Relaxed point defects in CoGa2 (P4/mmm)

Each is one defect in a periodic cell, named by the atoms that it adds and removes. Nearby atoms may have rearranged, and its site needn't be the most stable one. Unless it was free, the lattice is the bulk crystal's, which may come from another functional.

U in place of one Co atom (Co15Ga32U, net moment 1.8 μB), relaxed in r2SCAN:
48
Lattice="0 8.1705 -5.2513 8.1705 0 -5.2513 0 -8.1705 -5.2513" pbc="T T T"
Ga 6.134 0.053 -14.401
Co 8.119 -0.054 -13.133
Co 8.141 4.052 -13.128
Ga 6.052 -4 -11.789
Ga 4.173 -2.121 -11.789
Ga 8.012 -2.06 -11.773
Ga 6.113 -0.161 -11.773
Ga 4.86 2.007 -11.795
Ga 7.804 2.012 -11.781
Co 8.117 -4.176 -10.493
Co 3.997 -0.056 -10.493
Co 4.064 4.061 -10.474
Co 8.121 -0.052 -10.434
Co 8.134 4.123 -10.443
Ga 6.092 -4.202 -9.158
Ga 3.971 -2.081 -9.158
Ga 6.075 0.014 -9.162
Ga 1.951 0.12 -9.194
Ga 0.123 1.948 -9.194
Ga 3.891 1.996 -9.191
Ga 1.998 3.889 -9.191
Ga 6.097 3.997 -9.155
Ga 0.055 -2.038 -9.15
Co 4.054 -0.032 -7.876
Co 4.039 4.037 -7.869
Co 4.08 -4.093 -7.827
Co 8.119 -0.053 -7.811
Co 8.115 4.051 -7.825
Co 4.053 8.113 -7.825
U 2.02 -6.153 -6.552
Ga 7.368 1.996 -6.575
Ga 1.998 7.365 -6.575
Ga 6.136 -3.997 -6.535
Ga 2.009 -3.312 -6.543
Ga 8.009 -2.068 -6.522
Ga 4.176 -2.037 -6.535
Ga 2.014 -0.37 -6.53
Ga 6.104 -0.163 -6.522
Ga 4.221 1.99 -6.53
Ga 1.993 4.221 -6.53
Co 4.125 -0.039 -5.192
Co 4.047 4.045 -5.204
Ga 0.016 -2.098 -3.911
Ga 3.999 -2.075 -3.903
Ga 2.022 0.154 -3.915
Ga 0.157 2.02 -3.915
Ga 3.877 2.007 -3.868
Ga 2.009 3.874 -3.868

U in place of one Ga atom (Co16Ga31U, net moment 1.6 μB), relaxed in r2SCAN:
48
Lattice="0 8.1705 -5.2513 8.1705 0 -5.2513 0 -8.1705 -5.2513" pbc="T T T"
Co 8.161 -0.008 -13.12
Ga 8.149 -2.04 -11.814
Ga 6.099 0.058 -11.821
Ga 8.128 2.045 -11.796
Ga 6.099 4.034 -11.821
Co 8.161 -4.072 -10.507
Co 4.071 -0.007 -10.492
Co 8.107 0.005 -10.501
Co 8.106 4.086 -10.501
Ga 6.167 -7.975 -9.188
Ga 6.167 -4.274 -9.188
Ga 2.02 -3.672 -9.188
Ga 4.226 -2.094 -9.188
Ga 8.022 -2.032 -9.188
Ga 2.059 -0.76 -9.188
Ga 6.106 0.002 -9.188
U 1.248 2.044 -9.188
Ga 4.251 2.045 -9.188
Ga 6.106 4.089 -9.188
Ga 8.022 6.123 -9.188
Ga 4.226 6.185 -9.188
Co 4.099 -8.139 -7.87
Co 4.099 -4.111 -7.87
Co 8.161 -4.072 -7.869
Co 4.071 -0.007 -7.884
Co 8.107 0.005 -7.875
Co 4.071 4.098 -7.884
Co 8.107 4.086 -7.875
Ga 2.012 -8.005 -6.566
Ga 2.012 -4.245 -6.566
Ga 4.033 -2.04 -6.562
Ga 8.149 -2.04 -6.562
Ga 6.099 0.058 -6.555
Ga 2.012 0.165 -6.558
Ga 3.913 2.045 -6.593
Ga 8.128 2.045 -6.58
Ga 2.012 3.925 -6.558
Ga 6.099 4.034 -6.555
Ga 4.033 6.131 -6.562
Ga 3.913 -6.125 -6.531
Co 4.099 0.032 -5.255
Co 8.161 -0.008 -5.256
Co 4.099 4.059 -5.255
Co 4.071 -4.073 -5.241
Ga 2.059 -3.321 -3.937
Ga 2.02 -0.406 -3.937
Ga 0.081 2.046 -3.937
Ga 3.946 2.046 -3.937
